Relaxed structures from a DFT study of a vacancy of O at the 180° domain wall on (100) in polar orthorhombic (Pca21) HfO2

They can include metastable forms and reference structures, such as a clean host or a free molecule. Learned potentials proposed many of the starting structures, and made any amorphous part.

The defect with the wall at one place (Hf64O127), relaxed in r2SCAN+rVV10:
191
Lattice="5.0433 5.0175 0 -5.0433 5.0175 0 0.0001 -0.3324 41.897" pbc="T T T"
O -1.275 3.879 0.121
O 3.768 3.879 0.121
O -3.838 6.071 0.494
O 1.206 6.071 0.494
Hf -0.193 2.419 1.146
Hf -0.193 7.437 1.146
Hf -2.677 4.743 1.477
Hf 2.366 4.743 1.477
O -1.021 5.838 2.099
O 4.022 5.838 2.099
O 1.083 3.397 2.498
O 1.083 8.414 2.498
O -1.441 3.418 2.733
O -1.441 8.435 2.733
O -3.465 5.784 3.201
O 1.578 5.784 3.201
Hf -0.196 4.791 3.766
Hf 4.847 4.791 3.766
Hf 2.336 2.426 4.098
Hf 2.336 7.443 4.098
O -0.905 1.45 4.66
O -0.905 6.468 4.66
O 1.079 3.809 5.135
O 1.079 8.826 5.135
O -1.447 3.815 5.338
O 3.596 3.815 5.338
O -3.418 6.476 5.85
O 1.625 6.476 5.85
Hf -0.186 2.463 6.387
Hf -0.186 7.48 6.387
Hf -2.702 4.792 6.721
Hf 2.341 4.792 6.721
O -0.886 5.785 7.253
O 4.158 5.785 7.253
O 1.08 3.437 7.771
O 1.08 8.455 7.771
O -1.44 3.435 7.952
O -1.44 8.452 7.953
O -3.398 5.792 8.478
O 1.645 5.792 8.478
Hf -0.184 4.814 9.002
Hf 4.86 4.815 9.003
Hf 2.339 2.475 9.342
Hf 2.339 7.493 9.342
O -0.872 1.501 9.865
O -0.872 6.518 9.865
O 1.083 3.854 10.393
O 1.083 8.872 10.393
O -1.442 3.856 10.566
O 3.602 3.855 10.567
O -3.396 6.525 11.1
O 1.647 6.525 11.1
Hf -0.18 2.497 11.62
Hf -0.18 7.514 11.62
Hf -2.7 4.827 11.96
Hf 2.342 4.826 11.959
O -0.873 0.797 12.478
O -0.874 5.816 12.48
O 1.081 3.467 13.014
O 1.081 8.486 13.013
O -1.438 3.468 13.183
O -1.438 8.486 13.186
O -3.391 5.822 13.717
O 1.653 5.822 13.715
Hf -0.18 4.847 14.238
Hf 4.862 4.848 14.236
Hf 2.34 2.511 14.579
Hf 2.34 7.526 14.575
O -0.873 1.532 15.098
O -0.868 6.552 15.101
O -3.96 3.89 15.628
O 1.085 3.891 15.631
O -1.44 3.889 15.798
O 3.605 3.886 15.805
O 1.643 1.541 16.331
O 1.649 6.562 16.332
Hf -0.183 2.526 16.858
Hf -0.176 7.556 16.857
Hf -2.704 4.859 17.183
Hf 2.348 4.862 17.199
O -0.867 0.827 17.726
O -0.893 5.869 17.719
O 1.083 3.492 18.243
O 1.081 8.531 18.25
O -1.435 3.514 18.416
O 3.61 3.512 18.448
O -3.391 5.851 18.94
O 1.603 5.865 18.91
Hf -0.196 4.898 19.457
Hf 4.884 4.891 19.514
Hf 2.331 2.53 19.798
Hf 2.289 7.568 19.786
O -0.938 1.557 20.367
O -0.953 6.547 20.381
O 1.085 3.925 20.844
O -1.507 3.932 21.048
O 3.664 3.963 21.067
O 1.464 1.46 21.448
O 1.527 6.558 21.466
Hf -0.18 2.592 22.067
Hf -0.127 7.624 22.068
Hf -2.699 4.941 22.431
Hf 2.335 4.923 22.42
O -1.314 1.273 23.081
O -1.314 6.311 23.071
O 1.247 3.462 23.432
O 1.245 8.504 23.405
O -1.249 3.738 23.674
O 3.785 3.749 23.68
O 1.31 5.932 24.037
O -3.728 5.937 24.064
Hf -2.336 2.282 24.701
Hf -2.332 7.306 24.703
Hf 0.15 4.604 25.029
Hf 0.14 9.635 25.024
O -1.5 5.705 25.655
O 3.533 5.709 25.659
O 1.425 8.285 26.035
O 1.429 3.265 26.055
O -1.091 3.283 26.287
O -1.09 8.306 26.291
O 0.942 5.654 26.749
O -4.109 5.65 26.758
Hf -2.336 4.66 27.316
Hf 2.709 4.658 27.324
Hf 0.175 7.308 27.649
Hf 0.177 2.292 27.653
O -1.624 6.332 28.214
O 3.421 6.332 28.217
O -3.61 3.672 28.682
O 1.433 3.675 28.69
O -1.085 3.682 28.894
O -1.084 8.697 28.896
O 0.891 1.323 29.404
O 0.89 6.34 29.4
Hf -2.345 2.329 29.941
Hf -2.344 7.346 29.943
Hf -4.871 4.659 30.274
Hf 0.173 4.659 30.275
O -1.639 5.654 30.809
O 3.403 5.655 30.809
O 1.434 3.305 31.324
O 1.433 8.323 31.321
O -1.09 3.303 31.512
O -1.09 8.321 31.512
O 0.874 0.644 32.029
O 0.875 5.662 32.028
Hf -2.345 4.682 32.559
Hf 2.699 4.683 32.559
Hf 0.177 2.34 32.896
Hf 0.177 7.358 32.896
O -1.647 6.379 33.426
O 3.396 6.379 33.426
O -3.611 3.719 33.942
O 1.433 3.719 33.943
O -1.087 3.718 34.132
O 3.956 3.718 34.132
O 0.883 1.368 34.645
O 0.883 6.386 34.645
Hf -2.347 2.364 35.18
Hf -2.347 7.381 35.18
Hf -4.864 4.694 35.513
Hf 0.179 4.694 35.513
O -1.63 5.699 36.051
O 3.413 5.699 36.052
O -3.603 3.342 36.56
O 1.44 3.342 36.56
O -1.086 3.348 36.766
O -1.086 8.365 36.766
O 0.9 0.69 37.24
O 0.9 5.707 37.239
Hf -2.343 4.731 37.803
Hf 2.701 4.731 37.803
Hf 0.19 2.365 38.135
Hf 0.19 7.382 38.135
O -1.583 1.372 38.7
O -1.584 6.39 38.7
O -3.608 3.738 39.166
O 1.435 3.738 39.167
O -1.09 3.759 39.403
O 3.953 3.759 39.403
O 1.015 1.317 39.801
O 1.015 6.335 39.801
Hf -2.373 2.413 40.424
Hf 2.671 2.413 40.424
Hf -4.857 4.737 40.755
Hf 0.187 4.737 40.755
O -1.212 1.085 41.406
O -1.212 6.103 41.406
O 1.269 3.277 41.78
O 1.269 8.295 41.78

The defect with the wall at one place (Hf64O127), relaxed in r2SCAN+rVV10:
191
Lattice="5.0433 5.0175 0 -5.0433 5.0175 0 0.0001 -0.3324 41.897" pbc="T T T"
O -1.273 3.875 0.119
O 3.77 3.875 0.119
O -3.834 6.06 0.506
O 1.209 6.06 0.506
Hf -0.21 2.39 1.143
Hf -0.21 7.408 1.143
Hf -2.689 4.705 1.482
Hf 2.354 4.705 1.482
O -1.024 5.793 2.098
O 4.019 5.793 2.098
O 1.077 3.338 2.5
O 1.077 8.355 2.5
O -1.454 3.364 2.729
O -1.454 8.382 2.729
O -3.475 5.714 3.208
O 1.568 5.714 3.208
Hf -0.202 4.716 3.766
Hf -0.202 9.733 3.766
Hf 2.331 2.353 4.099
Hf 2.331 7.371 4.099
O -0.917 1.365 4.659
O -0.917 6.383 4.659
O 1.067 3.716 5.138
O 1.067 8.734 5.138
O -1.453 3.722 5.338
O 3.59 3.722 5.338
O -3.421 6.377 5.85
O 1.622 6.377 5.85
Hf -0.198 2.349 6.387
Hf -0.198 7.366 6.387
Hf -2.715 4.684 6.72
Hf 2.328 4.684 6.72
O -0.89 5.662 7.252
O 4.154 5.662 7.252
O 1.074 3.308 7.77
O 1.074 8.325 7.77
O -1.452 3.304 7.95
O -1.452 8.322 7.95
O -3.411 5.655 8.479
O 1.632 5.654 8.479
Hf -0.191 4.663 9.002
Hf -0.191 9.681 9.002
Hf 2.332 2.331 9.341
Hf 2.332 7.349 9.341
O -0.886 1.343 9.862
O -0.886 6.36 9.862
O 1.069 3.688 10.394
O 1.069 8.706 10.394
O -1.449 3.69 10.565
O 3.594 3.689 10.566
O -3.401 6.352 11.099
O 1.642 6.352 11.098
Hf -0.193 2.309 11.618
Hf -0.193 7.326 11.618
Hf -2.713 4.646 11.959
Hf 2.329 4.645 11.959
O -0.878 5.619 12.479
O 4.165 5.619 12.477
O 1.073 3.264 13.012
O 1.073 8.283 13.012
O -1.452 3.264 13.178
O -1.452 8.282 13.18
O -3.403 5.61 13.718
O 1.64 5.61 13.717
Hf -0.189 4.622 14.236
Hf -0.19 9.64 14.234
Hf 2.332 2.294 14.577
Hf 2.332 7.311 14.573
O -0.883 1.304 15.091
O -0.879 6.324 15.094
O 1.07 3.651 15.632
O 1.069 8.668 15.631
O 3.595 3.649 15.798
O -1.45 3.652 15.793
O -3.399 6.313 16.333
O 1.649 6.318 16.334
Hf -0.196 2.264 16.852
Hf -0.191 7.292 16.85
Hf -2.714 4.606 17.186
Hf 2.334 4.608 17.196
O -0.884 5.587 17.708
O 4.18 5.568 17.711
O 1.076 3.213 18.242
O 1.075 8.249 18.252
O -1.449 3.228 18.401
O -1.447 8.245 18.423
O 1.613 5.569 18.933
O -3.391 5.557 18.962
Hf -0.2 4.582 19.453
Hf -0.175 9.593 19.494
Hf 2.33 2.251 19.794
Hf 2.289 7.286 19.785
O -0.891 1.261 20.337
O -0.922 6.255 20.343
O 1.07 3.622 20.853
O -1.515 3.606 21.029
O 3.657 3.63 21.046
O -3.461 6.249 21.514
O 1.632 6.295 21.519
Hf -0.215 2.229 22.069
Hf -0.161 7.25 22.059
Hf -2.701 4.621 22.427
Hf 2.327 4.595 22.417
O -0.918 5.576 22.972
O 4.084 5.6 22.995
O 1.08 3.219 23.441
O 1.082 8.27 23.393
O -1.438 3.202 23.683
O -1.438 8.219 23.676
O 1.505 5.647 24.072
O -3.543 5.651 24.09
Hf -0.148 4.542 24.701
Hf -0.153 9.563 24.694
Hf 2.335 2.225 25.032
Hf 2.343 7.233 25.028
O -1.309 5.873 25.681
O 3.734 5.872 25.688
O -3.789 3.673 26.038
O 1.254 3.681 26.057
O -1.245 3.409 26.295
O -1.243 8.43 26.295
O 1.318 1.217 26.672
O 1.32 6.234 26.665
Hf -2.328 4.869 27.316
Hf 2.716 4.867 27.322
Hf 0.156 7.557 27.644
Hf 0.156 2.542 27.651
O -1.496 1.444 28.274
O -1.496 6.461 28.272
O -3.605 3.885 28.662
O 1.44 3.886 28.672
O -1.08 3.865 28.909
O 3.964 3.863 28.909
O 0.948 1.498 29.373
O 0.948 6.515 29.37
Hf -2.324 2.49 29.939
Hf 2.72 2.49 29.94
Hf -4.856 4.857 30.269
Hf 0.188 4.857 30.27
O -1.61 5.834 30.835
O 3.432 5.834 30.835
O -3.599 3.474 31.303
O 1.445 3.473 31.306
O -1.073 3.467 31.516
O -1.073 8.485 31.516
O 0.904 0.806 32.019
O 0.906 5.825 32.019
Hf -2.334 4.818 32.561
Hf 2.71 4.818 32.561
Hf 0.185 2.485 32.893
Hf 0.184 7.502 32.893
O -1.623 1.487 33.432
O -1.623 6.505 33.432
O -3.599 3.839 33.938
O 1.444 3.839 33.939
O -1.081 3.838 34.136
O 3.963 3.838 34.136
O 0.893 1.479 34.641
O 0.893 6.497 34.641
Hf -2.333 2.462 35.182
Hf 2.71 2.462 35.182
Hf -4.852 4.8 35.512
Hf 0.192 4.8 35.513
O -1.622 5.791 36.055
O 3.421 5.791 36.055
O -3.596 3.428 36.558
O 1.447 3.428 36.558
O -1.073 3.432 36.766
O -1.073 8.45 36.766
O 0.915 0.768 37.239
O 0.915 5.786 37.239
Hf -2.336 4.795 37.803
Hf 2.707 4.795 37.803
Hf 0.195 2.432 38.135
Hf 0.195 7.449 38.135
O -1.572 1.432 38.694
O -1.572 6.45 38.694
O -3.595 3.782 39.17
O 1.448 3.782 39.17
O -1.083 3.809 39.403
O 3.96 3.809 39.403
O 1.02 1.352 39.802
O 1.02 6.37 39.802
Hf -2.36 2.442 40.421
Hf 2.684 2.443 40.421
Hf -4.839 4.758 40.759
Hf 0.204 4.758 40.759
O -1.214 1.088 41.395
O -1.214 6.106 41.395
O 1.267 3.272 41.782
O 1.267 8.29 41.782

The defect with the wall at one place (Hf64O127), relaxed in r2SCAN+rVV10:
191
Lattice="5.0433 5.0175 0 -5.0433 5.0175 0 0.0001 -0.3324 41.897" pbc="T T T"
O -1.277 3.882 0.122
O 3.766 3.882 0.122
O -3.838 6.076 0.494
O 1.205 6.076 0.494
Hf -0.195 2.423 1.146
Hf -0.194 7.441 1.146
Hf -2.679 4.747 1.476
Hf 2.364 4.747 1.476
O -1.023 5.843 2.098
O 4.02 5.843 2.098
O 1.081 3.402 2.498
O 1.081 8.419 2.498
O -1.444 3.422 2.733
O -1.444 8.44 2.733
O -3.468 5.788 3.201
O 1.575 5.788 3.201
Hf -0.2 4.796 3.765
Hf 4.844 4.797 3.765
Hf 2.332 2.431 4.098
Hf 2.332 7.449 4.098
O -0.909 1.455 4.659
O -0.909 6.473 4.659
O 1.075 3.814 5.135
O 1.075 8.832 5.135
O -1.451 3.821 5.338
O 3.592 3.821 5.338
O -3.422 6.482 5.85
O 1.621 6.482 5.85
Hf -0.191 2.468 6.386
Hf -0.191 7.485 6.386
Hf -2.708 4.797 6.72
Hf 2.336 4.797 6.72
O -0.891 5.79 7.252
O 4.152 5.79 7.251
O 1.074 3.443 7.771
O 1.074 8.46 7.771
O -1.446 3.44 7.951
O -1.446 8.457 7.952
O -3.404 5.798 8.477
O 1.639 5.797 8.477
Hf -0.191 4.82 9.001
Hf 4.853 4.82 9.001
Hf 2.332 2.481 9.341
Hf 2.332 7.499 9.341
O -0.879 1.507 9.863
O -0.879 6.524 9.863
O 1.075 3.86 10.393
O 1.075 8.878 10.393
O -1.45 3.862 10.563
O 3.593 3.862 10.564
O -3.403 6.532 11.1
O 1.64 6.531 11.1
Hf -0.188 2.503 11.618
Hf -0.188 7.52 11.618
Hf -2.709 4.833 11.958
Hf 2.334 4.832 11.958
O -0.88 0.801 12.475
O -0.88 5.819 12.476
O 1.071 3.473 13.014
O 1.071 8.492 13.013
O -1.448 3.472 13.178
O 3.595 3.473 13.18
O -3.397 5.827 13.718
O 1.647 5.826 13.716
Hf -0.19 4.853 14.235
Hf 4.852 4.854 14.233
Hf 2.331 2.518 14.577
Hf 2.33 7.534 14.574
O -0.876 1.544 15.091
O -0.872 6.563 15.093
O -3.971 3.897 15.63
O 1.073 3.897 15.632
O -1.453 3.899 15.788
O 3.592 3.896 15.793
O 1.644 1.551 16.339
O 1.648 6.572 16.336
Hf -0.188 7.56 16.849
Hf -0.194 2.534 16.851
Hf -2.71 4.865 17.185
Hf 2.337 4.866 17.196
O -0.862 0.822 17.706
O -0.882 5.858 17.701
O 1.073 3.494 18.247
O 1.071 8.531 18.253
O -1.447 3.508 18.396
O 3.598 3.508 18.417
O 1.627 5.855 18.937
O -3.375 5.84 18.973
Hf -0.204 4.889 19.451
Hf 4.867 4.883 19.487
Hf 2.331 2.549 19.797
Hf 2.291 7.581 19.785
O -0.866 1.587 20.325
O -0.9 6.583 20.329
O 1.076 3.95 20.856
O -1.517 3.936 21.01
O 3.653 3.959 21.029
O 1.603 1.577 21.54
O 1.649 6.639 21.543
Hf -0.211 2.591 22.063
Hf -0.155 7.612 22.053
Hf -2.691 4.947 22.424
Hf 2.335 4.92 22.414
O -0.87 5.912 22.936
O -0.914 0.923 22.962
O 1.075 8.618 23.407
O 1.074 3.565 23.455
O -1.442 3.576 23.664
O 3.6 3.581 23.659
O -3.423 5.943 24.148
O 1.614 5.942 24.127
Hf -0.182 4.959 24.697
Hf 4.86 4.964 24.692
Hf -2.708 2.59 25.025
Hf 2.329 2.603 25.029
O -0.945 1.601 25.6
O -0.941 6.621 25.591
O -3.957 3.96 26.042
O 1.086 3.972 26.063
O -1.434 3.989 26.297
O 3.613 3.992 26.298
O 1.5 1.549 26.699
O 1.506 6.564 26.693
Hf -0.151 2.646 27.321
Hf -0.149 7.66 27.314
Hf -2.709 4.972 27.644
Hf 2.335 4.969 27.65
O -1.31 1.317 28.304
O -1.311 6.335 28.298
O 1.251 3.512 28.673
O 1.251 8.531 28.664
O -1.249 3.779 28.914
O 3.795 3.777 28.913
O -3.726 5.971 29.285
O 1.314 5.973 29.282
Hf -2.332 2.321 29.937
Hf -2.331 7.338 29.937
Hf -4.891 4.647 30.264
Hf 0.154 4.645 30.267
O -1.498 5.745 30.892
O 3.543 5.744 30.891
O 1.435 3.3 31.286
O 1.434 8.318 31.283
O -1.084 3.324 31.529
O -1.084 8.342 31.529
O -4.097 5.689 31.986
O 0.948 5.689 31.986
Hf -2.329 4.696 32.557
Hf 2.715 4.695 32.558
Hf 0.184 2.326 32.887
Hf 0.183 7.344 32.887
O -1.61 1.346 33.458
O -1.61 6.363 33.457
O -3.605 3.709 33.919
O 1.439 3.71 33.92
O -1.08 3.713 34.14
O 3.963 3.713 34.14
O 0.909 1.355 34.629
O 0.908 6.373 34.629
Hf -2.339 2.366 35.182
Hf -2.339 7.383 35.183
Hf -4.861 4.696 35.508
Hf 0.182 4.696 35.508
O -1.614 5.707 36.062
O 3.429 5.707 36.062
O -3.603 3.348 36.551
O 1.441 3.348 36.551
O -1.084 3.352 36.771
O -1.084 8.369 36.771
O 0.91 0.698 37.234
O 0.91 5.716 37.234
Hf -2.34 4.735 37.804
Hf 2.704 4.735 37.804
Hf 0.191 2.366 38.133
Hf 0.191 7.383 38.133
O -1.578 1.373 38.704
O -1.578 6.391 38.704
O -3.609 3.738 39.162
O 1.435 3.738 39.163
O -1.09 3.762 39.405
O 3.953 3.762 39.405
O 1.018 1.318 39.8
O 1.019 6.335 39.8
Hf -2.372 2.416 40.425
Hf 2.671 2.416 40.425
Hf -4.857 4.741 40.754
Hf 0.186 4.741 40.755
O -1.211 1.089 41.407
O -1.211 6.107 41.407
O 1.268 3.282 41.778
O 1.268 8.299 41.778
